Computed properties of ScZnAlC2 (P-4m2)

ScZnAlC2 was built from ScZnInC2 (P-4m2; itself a randomly generated crystal) by replacing In by Al.

Structure relaxed by PBE in the program VASP. Relaxed separately: the machine-learned potential MACE-MPA-0.

Computing times, on virtual CPUs of a shared server
Method | k-points | One run
PBE (VASP) | 10×10×7 | 68 s on 1 CPU
MACE-MPA-0 | n/a | under 1 s on 1 CPU
One run is the wall time to compute the 5-atom cell from scratch, at fixed geometry with those k-points, plus any analysis of its bands, orbitals and charges, which differs between methods.

A machine-learned potential finds that this structure, once disturbed, distorts and gains at least 143 meV per atom. The formation energy's elemental references include diamond-cubic C.

Method | Band gap (eV) | Formation energy (eV/atom) | Volume per atom (Å³) | Harmonic-mean hole mass (m_e)
PBE | 0.63 | 0.335 | 13.61 | 2.15
MACE-MPA-0 | n/a | 0.229 | 13.55 | n/a

In PBE the gap is direct; the valence edge is mainly C p and Sc d.

At 0 K, MACE-MPA-0 finds it unstable against strain. In PBE it is unstable against its elements.

data_ScZnAlC2
_symmetry_space_group_name_H-M 'P-4m2'
_symmetry_Int_Tables_number 115
_cell_length_a 3.694
_cell_length_b 3.694
_cell_length_c 4.989
_cell_angle_alpha 90
_cell_angle_beta 90
_cell_angle_gamma 90
loop_
_atom_site_label
_atom_site_fract_x
_atom_site_fract_y
_atom_site_fract_z
C1 0 0.5 0.2526
Sc1 0.5 0.5 0.5
Zn1 0 0 0.5
Al1 0 0 0